Relaxed structures from a DFT study of a vacancy of S next to interstitial H in ZnS (F-43m)

They can include metastable forms and reference structures, such as a clean host or a free molecule. Learned potentials proposed many of the starting structures, and made any amorphous part.

A periodic cell (HS127Zn128, charge -1), relaxed in DD-r2SCAN (18.4% exact exchange):
256
Lattice="-10.7864 10.7864 10.7864 10.7864 -10.7864 10.7864 10.7864 10.7864 -10.7864" pbc="T T T"
Zn 8.101 10.758 -8.086
S 12.118 9.404 -6.756
S 9.445 6.744 -6.675
S 6.753 9.413 -6.74
S 9.437 12.123 -6.735
Zn 5.404 5.385 -5.371
Zn 10.814 5.421 -5.351
Zn 16.152 5.393 -5.395
Zn 8.097 8.078 -5.371
Zn 13.473 8.08 -5.39
Zn 5.403 10.765 -5.404
Zn 10.786 10.76 -5.395
Zn 8.089 13.474 -5.389
S 4.036 4.046 -4.016
S 9.438 4.045 -4.018
S 14.839 4.044 -4.016
S 6.736 6.747 -4.012
S 12.155 6.762 -3.989
S 4.046 9.437 -4.043
S 9.436 9.447 -4.016
S 6.732 12.131 -4.043
Zn 5.378 2.694 -2.668
Zn 10.783 2.7 -2.683
Zn 16.187 2.69 -2.683
Zn 2.688 5.4 -2.683
Zn 8.092 5.39 -2.683
Zn 13.497 5.396 -2.668
Zn 5.388 8.095 -2.681
Zn 10.788 8.104 -2.668
Zn 8.082 10.794 -2.683
Zn 5.373 13.479 -2.695
S 6.73 14.832 -1.356
S 4.026 17.517 -1.353
S 4.025 1.336 -1.33
S 9.441 1.34 -1.327
S 14.848 1.332 -1.33
S 6.732 4.048 -1.327
S 12.143 4.042 -1.327
S 4.027 6.758 -1.33
S 9.435 6.75 -1.327
S 6.725 9.456 -1.33
S 4.014 12.15 -1.337
Zn 2.676 2.69 0.008
Zn 8.08 2.687 0.008
Zn 13.496 2.686 0.008
Zn 5.379 5.403 0.008
Zn 10.795 5.403 0.008
Zn 2.679 8.122 0.009
Zn 8.079 8.103 0.008
Zn 5.361 10.803 0.009
Zn 0.017 10.858 0.038
Zn 2.625 13.465 0.038
Zn 5.367 16.164 0
Zn 2.602 18.782 0.013
S 1.331 1.334 1.348
S 6.719 1.326 1.343
S 17.544 1.333 1.348
S -1.349 4.045 1.348
S 4.028 4.046 1.348
S 9.438 4.045 1.349
S 14.847 4.044 1.348
S 1.331 6.757 1.348
S 12.156 6.764 1.343
S -1.347 9.466 1.347
S 9.437 9.454 1.348
S 6.726 12.152 1.348
S 4.017 14.83 1.347
S 1.202 17.382 1.287
S 12.16 1.323 1.355
S 6.716 6.767 1.355
S 3.976 9.507 1.368
S 1.165 12.317 1.423
Zn 2.674 -0.03 2.69
Zn 8.08 -0.015 2.686
Zn 13.53 -0.047 2.681
Zn -0.011 2.687 2.698
Zn 5.378 2.688 2.686
Zn 10.797 2.685 2.683
Zn 16.199 2.688 2.688
Zn -2.687 5.402 2.698
Zn 2.676 5.402 2.688
Zn 8.078 5.404 2.683
Zn 13.497 5.402 2.687
Zn -0.012 8.119 2.7
Zn 5.346 8.137 2.681
Zn 10.795 8.105 2.686
Zn 8.081 10.806 2.688
Zn -2.665 10.86 2.696
Zn 2.565 10.917 2.669
Zn 5.364 13.494 2.7
Zn 2.622 16.148 2.696
Zn -0.032 18.802 2.696
Zn -0.482 13.965 2.786
Zn -2.216 15.698 2.786
S 6.726 -1.366 4.027
S 12.15 -1.369 4.027
S 4.027 1.333 4.027
S 9.436 1.339 4.024
S 14.851 1.333 4.027
S -4.032 4.043 4.038
S 1.335 4.046 4.038
S 6.731 4.044 4.024
S 12.144 4.046 4.024
S 4.024 6.757 4.027
S 9.439 6.751 4.024
S -4.029 9.472 4.03
S 1.336 9.463 4.046
S 6.725 9.458 4.027
S 4.019 12.147 4.046
S 4.011 17.512 4.03
S -1.348 6.754 4.051
S -1.356 12.132 4.111
S -4.048 14.824 4.111
S 1.35 14.839 4.111
S 6.729 14.831 4.051
Zn 10.794 -5.393 5.397
Zn 8.082 -2.71 5.376
Zn 13.504 -2.707 5.383
Zn 5.384 -0.009 5.375
Zn 10.793 -0.016 5.361
Zn 2.683 2.689 5.376
Zn 8.088 2.696 5.37
Zn 13.499 2.689 5.361
Zn 0 5.402 5.397
Zn 5.376 5.401 5.361
Zn 10.787 5.394 5.37
Zn -2.697 8.116 5.391
Zn 2.686 8.112 5.383
Zn 8.082 8.106 5.361
Zn -5.384 10.796 5.396
Zn -0.009 10.798 5.415
Zn 5.371 10.797 5.383
Zn -2.725 13.455 5.436
Zn 2.685 13.491 5.415
Zn 8.081 13.483 5.397
S 9.438 -6.741 6.741
S 6.731 -4.044 6.736
S 12.138 -4.036 6.744
S 9.44 -1.361 6.709
S 4.044 -1.348 6.737
S 1.349 1.339 6.736
S 6.736 1.343 6.71
S 12.153 1.33 6.692
S -1.349 4.045 6.741
S 4.032 4.047 6.709
S 9.438 4.045 6.71
S 14.844 4.042 6.709
S 1.357 6.745 6.744
S 12.139 6.746 6.71
S -4.046 6.751 6.736
S 6.722 6.76 6.692
S 4.043 9.439 6.744
S 9.435 9.451 6.709
S 6.737 12.126 6.744
S -1.347 9.43 6.771
S -4.066 12.114 6.797
S 1.353 12.129 6.775
Zn 10.806 2.676 8.034
Zn 8.069 5.413 8.034
Zn 8.088 -5.387 8.085
Zn 5.398 -2.684 8.095
Zn 10.79 -2.677 8.092
Zn 2.709 0.005 8.095
Zn 8.09 -0.012 8.052
Zn 13.479 0.003 8.087
Zn 0.005 2.695 8.085
Zn 5.381 2.697 8.052
Zn -2.703 5.395 8.085
Zn 2.716 5.397 8.092
Zn 13.494 5.393 8.052
Zn -5.406 8.085 8.095
Zn 0.007 8.082 8.103
Zn 5.396 8.087 8.087
Zn 10.785 8.101 8.052
Zn -8.095 10.774 8.095
Zn -2.7 10.772 8.119
Zn 2.701 10.781 8.106
Zn 8.085 10.767 8.092
S 6.753 -6.742 9.443
S 12.122 -6.741 9.443
S 9.436 -4.034 9.431
S 6.752 -1.33 9.433
S 12.119 -1.318 9.449
S 9.465 1.317 9.361
S -1.349 1.36 9.443
S 4.063 1.359 9.433
S 1.358 4.044 9.431
S 12.166 4.017 9.362
S 6.709 4.073 9.361
S -1.349 6.73 9.443
S 4.075 6.727 9.449
S 9.41 6.773 9.362
S 6.756 9.407 9.449
S 12.123 9.42 9.433
S 9.439 12.124 9.431
S 4.064 -4.032 9.457
S 1.36 -1.329 9.456
S -4.058 9.419 9.456
S 1.364 9.421 9.457
Zn 8.25 2.858 10.611
Zn 10.625 5.232 10.611
Zn 8.097 -8.099 10.786
Zn 5.412 -5.387 10.794
Zn 10.778 -5.384 10.786
Zn 2.735 -2.658 10.798
Zn 8.105 -2.671 10.786
Zn 0.006 0.02 10.794
Zn 5.487 0.094 10.799
Zn -2.707 2.705 10.786
Zn 2.721 2.712 10.786
H 9.438 4.045 10.841
Zn 0.009 5.385 10.786
Zn 5.464 5.411 10.824
Zn 8.072 8.018 10.825
Zn -2.703 8.07 10.794
Zn 2.728 8.073 10.795
Zn -5.432 10.748 10.798
Zn 0.01 10.773 10.794
Zn 5.41 10.755 10.795
Zn 10.77 10.761 10.786
S 6.758 -4.031 12.134
S 4.102 -1.29 12.12
S 1.362 1.365 12.134
S 6.887 1.494 12.073
S -1.349 4.045 12.134
S 4.072 4.046 12.133
S -4.059 6.724 12.134
S 1.363 6.724 12.134
S -6.8 9.38 12.12
S -1.348 9.422 12.135
S 9.436 9.41 12.133
S 6.923 6.559 12.209
S 4.113 9.37 12.154
Zn 5.415 -2.667 13.477
Zn 2.726 0.022 13.477
Zn 0.009 2.707 13.484
Zn 5.467 2.728 13.483
Zn -2.706 5.383 13.484
Zn 2.725 5.382 13.487
Zn 5.524 7.959 13.455
Zn -5.423 8.067 13.477
Zn 0.008 8.07 13.474
S 4.062 -4.03 14.813
S 1.363 -1.331 14.813
S -1.35 1.361 14.825
S 4.078 1.364 14.817
S 1.36 4.045 14.837
S -1.347 6.728 14.825
S 4.07 6.729 14.832
Zn 5.406 -5.385 16.163
Zn 2.705 -2.688 16.161
Zn 0.007 0.014 16.163
Zn 2.723 2.697 16.178
S 4.045 -1.348 17.524
S 1.358 1.347 17.523
Zn 0.001 2.691 18.872

A periodic cell (HS127Zn128, charge +3), relaxed in r2SCAN:
256
Lattice="-10.7803 10.7803 10.7803 10.7803 -10.7803 10.7803 10.7803 10.7803 -10.7803" pbc="T T T"
S 9.431 9.455 -9.43
Zn 10.775 8.144 -8.091
Zn 8.074 10.804 -8.075
S 9.465 6.765 -6.704
S 6.741 9.429 -6.736
S 6.738 14.82 -6.737
Zn 5.387 10.786 -5.385
Zn 5.327 5.433 -5.298
Zn 10.777 5.388 -5.322
Zn 8.083 8.14 -5.334
S 4.053 14.809 -4.055
S 4.025 4.03 -4.019
S 9.44 4.051 -4.001
S 14.841 4.06 -4.021
S 12.135 6.746 -4.031
S 6.745 6.752 -4.025
S 4.045 9.432 -4.042
S 9.449 9.452 -4.021
S 6.739 12.125 -4.043
Zn 5.382 2.695 -2.665
Zn 10.795 2.687 -2.655
Zn 16.182 2.692 -2.683
Zn 2.68 5.392 -2.675
Zn 8.076 5.406 -2.655
Zn 13.477 5.392 -2.679
Zn 5.384 8.1 -2.676
Zn 10.781 8.088 -2.679
Zn 2.704 10.778 -2.7
Zn 8.08 10.793 -2.683
Zn 5.402 13.472 -2.697
Zn 2.74 16.174 -2.74
S 1.354 9.427 -1.353
S 4.037 1.342 -1.338
S 9.431 1.346 -1.338
S 20.208 1.348 -1.348
S 14.826 1.353 -1.343
S 1.341 4.038 -1.342
S 6.735 4.042 -1.338
S 12.135 4.049 -1.335
S 4.045 6.734 -1.348
S 9.438 6.746 -1.335
S 6.742 9.437 -1.343
S 4.044 12.126 -1.349
S 6.737 14.819 -1.348
S 4.035 17.513 -1.342
S 1.342 20.207 -1.342
Zn 0.345 16.516 -0.346
Zn 0.006 0.023 -0.008
Zn 5.396 0.007 0.005
Zn 10.78 -0.002 0.008
Zn 16.172 0.013 0
Zn 2.693 2.698 0.005
Zn 8.084 2.696 0.009
Zn 13.478 2.693 0.009
Zn -0.001 5.381 0.004
Zn 5.387 5.391 0.008
Zn 10.773 5.384 0.008
Zn 16.166 5.372 -0.001
Zn 13.435 8.046 0.006
Zn 2.702 8.072 -0.001
Zn 8.082 8.089 0.009
Zn 0.016 10.715 0.014
Zn 5.402 10.783 0
Zn 10.761 10.777 -0.001
Zn 2.754 13.485 0.005
S 9.431 -1.348 1.347
S 14.812 -1.336 1.335
S 12.126 1.349 1.346
S 17.517 1.35 1.347
S 4.041 4.042 1.347
S 1.352 6.732 1.342
S 6.738 6.737 1.346
S -1.335 9.394 1.344
S 4.053 9.423 1.335
S 1.364 12.11 1.324
S 6.739 12.128 1.347
S 4.052 -1.337 1.362
S 1.346 1.349 1.35
S 6.738 1.349 1.351
S 9.431 4.042 1.351
S 14.824 4.042 1.351
S 12.117 6.728 1.363
S 9.431 9.435 1.351
S 4.064 14.823 1.351
S 1.363 17.534 1.378
Zn 5.4 -2.696 2.694
Zn 10.773 -2.691 2.692
Zn 16.122 -2.643 2.705
Zn 2.693 0.011 2.694
Zn 8.085 -0.001 2.687
Zn 13.468 0.01 2.694
Zn -0.005 2.697 2.691
Zn 5.388 2.696 2.687
Zn 10.781 2.696 2.688
Zn 16.172 2.696 2.695
Zn -2.688 5.372 2.704
Zn 2.698 5.384 2.692
Zn 8.085 5.392 2.688
Zn 13.479 5.382 2.697
Zn 0.029 8.042 2.717
Zn 5.399 8.079 2.694
Zn 10.771 8.09 2.697
Zn 2.746 10.733 2.705
Zn 8.085 10.783 2.695
Zn 5.412 13.465 2.705
Zn 2.752 16.166 2.689
Zn -2.575 10.62 2.809
Zn 0.378 13.123 3.065
Zn -3.049 16.55 3.065
S 4.046 -4.038 4.049
S 14.824 -4.041 4.046
S 12.134 -1.352 4.034
S 1.351 -1.343 4.049
S 6.741 -1.348 4.041
S 9.436 1.343 4.035
S 14.828 1.342 4.037
S -1.351 1.353 4.044
S 4.041 1.352 4.041
S 1.336 4.05 4.033
S 6.732 4.047 4.035
S 12.13 4.039 4.041
S -1.353 6.735 4.048
S 4.037 6.745 4.034
S 9.428 6.741 4.041
S 14.82 6.737 4.048
S 1.348 9.435 4.046
S 6.731 9.439 4.037
S 12.126 9.431 4.048
S 4.037 12.132 4.045
S 9.428 12.129 4.044
S -4.056 9.422 4.061
S -1.343 12.11 4.115
S -4.062 14.829 4.115
S 1.373 14.856 4.076
Zn 8.083 2.694 5.347
Zn 10.773 -5.391 5.395
Zn 2.696 -2.693 5.391
Zn 8.088 -2.712 5.362
Zn 13.467 -2.686 5.398
Zn -0.007 0.012 5.384
Zn 5.38 -0.009 5.365
Zn 10.79 -0.002 5.365
Zn -2.697 2.697 5.395
Zn 2.677 2.699 5.362
Zn 13.485 2.691 5.371
Zn -5.382 5.386 5.385
Zn -0.002 5.384 5.395
Zn 5.387 5.401 5.365
Zn 10.792 5.403 5.361
Zn -2.694 8.056 5.415
Zn 2.703 8.078 5.398
Zn 8.08 8.096 5.371
Zn -5.394 10.777 5.423
Zn 5.395 10.778 5.395
Zn 2.749 13.474 5.446
Zn 0.042 10.719 5.482
Zn -2.686 13.485 5.493
S 6.753 -4.052 6.727
S 12.132 -4.048 6.736
S 9.454 -1.375 6.707
S 4.045 -1.344 6.742
S 6.738 1.349 6.721
S 12.139 1.339 6.724
S 1.337 1.364 6.727
S -1.352 4.045 6.738
S 9.431 4.043 6.709
S 4.014 4.065 6.707
S -4.052 6.731 6.747
S 1.341 6.743 6.736
S 6.728 6.75 6.724
S 12.124 6.735 6.741
S -6.742 9.43 6.746
S 4.04 9.436 6.738
S 9.418 9.444 6.725
S 6.733 12.13 6.737
S -1.362 9.417 6.761
S -4.049 12.123 6.758
S 1.361 12.136 6.756
Zn 5.387 -2.74 8.042
Zn 2.649 -0.002 8.042
Zn 8.094 -0.044 7.981
Zn 5.345 2.705 7.981
Zn 10.796 2.711 8.003
Zn 8.1 5.407 8.003
Zn 10.783 8.131 8.04
Zn 10.775 -8.084 8.09
Zn 8.09 -5.404 8.085
Zn 10.789 -2.711 8.081
Zn -0.015 2.701 8.085
Zn -2.695 5.386 8.09
Zn 2.678 5.4 8.081
Zn -5.388 8.086 8.092
Zn 0.001 8.071 8.105
Zn 5.387 8.095 8.08
Zn -8.086 10.783 8.092
Zn -2.696 10.773 8.115
Zn 2.709 10.775 8.104
Zn 8.081 10.793 8.084
S 6.742 -6.736 9.436
S 4.049 -4.032 9.442
S 9.436 -4.046 9.428
S 6.771 -1.362 9.411
S 1.356 -1.34 9.442
S 9.485 1.293 9.373
S -1.347 1.353 9.436
S 4.027 1.382 9.411
S 1.343 4.047 9.428
S 12.143 4.013 9.413
S 6.682 4.096 9.373
S -1.353 6.733 9.439
S 4.036 6.745 9.427
S 9.402 6.754 9.413
S -4.049 9.428 9.442
S 1.343 9.436 9.432
S 6.734 9.435 9.431
Zn 7.76 2.371 10.25
Zn 5.04 -0.35 10.435
Zn 8.086 -8.085 10.783
Zn 8.085 -2.753 10.79
Zn -2.696 2.697 10.783
Zn 2.636 2.697 10.79
Zn -5.369 5.398 10.772
Zn -0.01 5.391 10.784
Zn 5.324 5.407 10.795
Zn -8.044 8.128 10.779
Zn -2.693 8.084 10.785
Zn 2.68 8.093 10.779
Zn 8.094 8.146 10.786
S 9.431 -6.738 12.127
S 6.736 -4.059 12.132
S 1.33 1.347 12.132
S -1.349 4.042 12.127
S 4.003 4.056 12.125
S -4.042 6.737 12.131
S 1.34 6.744 12.123
S 6.719 6.756 12.104
S 4.027 -1.362 12.16
S 6.988 1.599 12.315
H 7.849 2.459 12.893
Zn 5.405 -2.737 13.486
Zn 2.652 0.016 13.486
Zn -0.019 2.703 13.484
Zn -2.694 5.386 13.472
Zn 2.651 5.42 13.497
Zn 5.229 2.816 13.589
S 4.031 1.335 14.841
S -4.039 4.041 14.824
S 1.344 4.039 14.829
S -1.342 6.728 14.813
Zn 2.697 -2.692 16.172
Zn -0.005 0.009 16.165
Zn -2.694 2.694 16.175
Zn 2.665 2.698 16.195
Zn -5.38 5.384 16.164
S 1.34 1.339 17.528
S -1.346 4.039 17.518

A periodic cell (HS127Zn128, charge +1), relaxed in r2SCAN:
256
Lattice="-10.7803 10.7803 10.7803 10.7803 -10.7803 10.7803 10.7803 10.7803 -10.7803" pbc="T T T"
S 9.432 9.469 -9.433
Zn 10.771 8.143 -8.094
Zn 8.075 10.812 -8.076
S 9.452 6.764 -6.726
S 6.738 9.439 -6.739
S 6.738 14.818 -6.738
Zn 5.355 5.392 -5.355
Zn 8.081 8.127 -5.353
Zn 5.385 10.787 -5.385
S 12.117 6.724 -4.063
S 4.051 14.811 -4.051
S 9.429 4.04 -4.04
S 6.74 6.737 -4.046
S 4.045 9.428 -4.046
S 9.445 9.446 -4.032
S 6.739 12.126 -4.041
Zn 5.394 2.69 -2.689
Zn 2.688 5.389 -2.688
Zn 8.085 5.391 -2.686
Zn 13.47 5.384 -2.705
Zn 5.388 8.085 -2.69
Zn 10.787 8.078 -2.694
Zn 2.695 10.768 -2.696
Zn 8.084 10.787 -2.683
Zn 5.396 13.47 -2.69
Zn 2.729 16.172 -2.73
S 12.123 4.043 -1.352
S 17.499 4.036 -1.366
S 14.816 6.731 -1.357
S 1.358 9.404 -1.359
S 1.366 14.796 -1.366
S 4.043 1.346 -1.345
S 1.346 4.038 -1.347
S 6.741 4.039 -1.348
S 4.048 6.729 -1.349
S 9.434 6.739 -1.349
S 6.738 9.43 -1.347
S 4.042 12.12 -1.35
S 6.737 14.82 -1.343
S 4.038 17.517 -1.344
Zn 0.305 16.47 -0.305
Zn 0.009 0.032 -0.009
Zn 5.401 0.007 0
Zn 16.162 0.018 -0.01
Zn 2.701 2.701 0.001
Zn 8.09 2.693 0.002
Zn 13.469 2.696 -0.003
Zn -0.001 5.385 0.001
Zn 5.395 5.386 0.003
Zn 10.781 5.39 0.001
Zn 16.164 5.384 -0.007
Zn 2.701 8.068 0.004
Zn 8.085 8.083 0.003
Zn 0.016 10.734 -0.016
Zn 5.389 10.772 0.004
Zn 10.781 10.774 -0.001
Zn 2.718 13.452 0.019
S 9.432 -1.35 1.348
S 14.811 -1.334 1.335
S 12.122 1.349 1.344
S 17.511 1.355 1.343
S -1.348 4.037 1.348
S 9.432 4.044 1.348
S 14.816 4.041 1.345
S 6.736 6.739 1.349
S 12.128 6.739 1.346
S -1.348 9.418 1.348
S 4.034 9.431 1.349
S 9.432 9.431 1.348
S 1.326 12.122 1.325
S 6.736 12.122 1.347
H -1.348 14.114 1.348
S 4.044 14.82 1.345
S 4.053 -1.334 1.361
S 6.742 1.349 1.351
S 1.353 1.355 1.353
S 4.048 4.041 1.351
S 1.35 6.726 1.351
S 1.358 17.544 1.368
Zn -0.179 13.439 2.516
Zn 5.39 -2.702 2.703
Zn 16.133 -2.653 2.699
Zn 2.702 0.018 2.706
Zn 8.083 -0.007 2.697
Zn 13.463 0.007 2.696
Zn 0.008 2.705 2.704
Zn 5.395 2.696 2.698
Zn 10.774 2.693 2.694
Zn 16.163 2.701 2.694
Zn -2.695 5.385 2.694
Zn 2.7 5.384 2.703
Zn 8.083 5.39 2.694
Zn 13.469 5.386 2.692
Zn -0.001 8.07 2.695
Zn 5.385 8.083 2.697
Zn 10.779 8.083 2.693
Zn -2.712 10.734 2.712
Zn 2.679 10.778 2.692
Zn 8.083 10.774 2.697
Zn 5.395 13.467 2.696
Zn 2.69 16.131 2.704
Zn -3.001 16.469 3.001
S 1.22 14.784 3.916
S 9.431 -4.042 4.044
S 12.127 -1.35 4.042
S 1.351 -1.341 4.047
S 6.733 -1.35 4.05
S 9.432 1.342 4.044
S 14.821 1.346 4.04
S -1.343 1.355 4.049
S 6.741 4.043 4.047
S 12.123 4.039 4.043
S -1.345 6.726 4.046
S 9.43 6.739 4.044
S 14.816 6.729 4.045
S 1.343 9.425 4.039
S 6.73 9.431 4.046
S 12.126 9.43 4.043
S -1.371 12.122 4.022
S 4.024 12.131 4.029
S 9.429 12.129 4.037
S 6.733 14.823 4.039
S 4.021 17.504 4.033
S 4.053 1.353 4.056
S 1.365 4.036 4.061
S 4.048 6.731 4.052
S -4.055 9.404 4.054
S -4.062 14.795 4.062
Zn 2.625 13.48 5.321
Zn 2.697 -2.698 5.393
Zn 8.083 -2.698 5.395
Zn 13.47 -2.695 5.392
Zn 0.01 0.018 5.398
Zn 5.397 0.004 5.404
Zn 10.776 -0.009 5.391
Zn -2.695 2.701 5.397
Zn 2.725 2.703 5.42
Zn 8.084 2.687 5.385
Zn 13.47 2.69 5.384
Zn -5.384 5.389 5.384
Zn 0.007 5.384 5.396
Zn 5.394 5.384 5.401
Zn 10.779 5.391 5.382
Zn -2.692 8.068 5.397
Zn 2.694 8.08 5.39
Zn 8.077 8.078 5.39
Zn -5.391 10.768 5.391
Zn -0.003 10.778 5.375
Zn 5.376 10.784 5.383
Zn -2.677 13.452 5.414
Zn 8.082 13.476 5.385
Zn 0.008 16.131 5.386
Zn 5.379 16.164 5.385
S 12.129 -4.051 6.732
S 6.728 -4.05 6.732
S 4.043 -1.351 6.739
S 9.431 -1.349 6.746
S 12.13 1.34 6.738
S 1.36 1.353 6.749
S -1.345 4.041 6.744
S 9.435 4.04 6.736
S -4.045 6.729 6.744
S 1.356 6.731 6.744
S 12.124 6.737 6.742
S -6.742 9.428 6.741
S -1.347 9.431 6.729
S 4.041 9.43 6.737
S 9.419 9.446 6.727
S -4.046 12.12 6.738
S 1.333 12.131 6.72
S 6.724 12.133 6.727
S -6.747 14.811 6.747
S 3.994 14.812 6.69
S 6.751 1.351 6.756
S 4.09 4.032 6.786
S 6.747 6.724 6.758
Zn 10.783 8.127 8.049
Zn 10.779 -8.08 8.079
Zn 8.077 -5.396 8.08
Zn 5.39 -2.7 8.086
Zn 10.776 -2.712 8.079
Zn 2.708 0.004 8.093
Zn 8.087 -0.002 8.101
Zn 0.002 2.696 8.091
Zn 10.761 2.672 8.062
Zn -2.693 5.386 8.091
Zn 2.705 5.384 8.09
Zn 8.076 5.35 8.09
Zn -5.386 8.085 8.084
Zn 0.001 8.083 8.081
Zn 5.387 8.082 8.083
Zn -8.081 10.787 8.081
Zn -2.692 10.772 8.085
Zn 2.687 10.784 8.072
Zn 8.074 10.798 8.078
Zn 0 13.467 8.091
Zn 5.359 13.483 8.055
Zn 5.459 2.7 8.155
S 9.427 -9.425 9.426
S 9.429 -4.055 9.429
S 6.741 -1.355 9.437
S 1.354 -1.35 9.429
S -1.345 1.349 9.438
S 4.06 1.351 9.447
S 1.351 4.043 9.437
S -1.347 6.739 9.432
S 4.063 6.724 9.443
S 9.412 6.764 9.421
S -9.435 9.438 9.434
S -4.043 9.43 9.434
S 1.35 9.431 9.426
S 6.733 9.44 9.429
S -1.349 12.122 9.432
S 4.031 12.133 9.42
S 9.455 1.341 9.454
S 6.864 4.004 9.56
Zn 8.076 -8.075 10.772
Zn 2.699 -2.698 10.778
Zn 8.085 -2.711 10.781
Zn 5.405 -0.002 10.783
Zn -2.694 2.693 10.786
Zn 2.689 2.687 10.78
Zn -5.382 5.391 10.781
Zn -0.002 5.39 10.779
Zn 5.394 5.35 10.772
Zn -8.049 8.127 10.777
Zn -2.693 8.083 10.781
Zn 2.694 8.078 10.773
Zn 8.094 8.143 10.79
Zn 0.001 10.774 10.779
Zn 8.263 2.659 10.959
S 6.734 -4.055 12.125
S 4.05 -1.349 12.127
S 1.348 1.342 12.128
S -1.348 4.044 12.128
S 4.04 4.04 12.131
S -4.045 6.739 12.13
S 1.348 6.739 12.126
S 6.726 6.764 12.108
S 6.758 1.341 12.151
Zn 5.383 -2.712 13.471
Zn 2.695 -0.009 13.472
Zn -0.002 2.693 13.47
Zn 5.366 2.672 13.457
Zn -2.695 5.39 13.477
Zn 2.686 5.391 13.475
Zn -0.003 8.083 13.475
S 4.042 1.34 14.826
S 1.347 4.039 14.819
S 4.046 6.737 14.82
Zn 2.696 -2.695 16.166
Zn 0 0.007 16.159
Zn 2.688 2.69 16.166
Zn -0.004 5.386 16.165
S 1.344 1.346 17.517
S -1.351 4.041 17.512
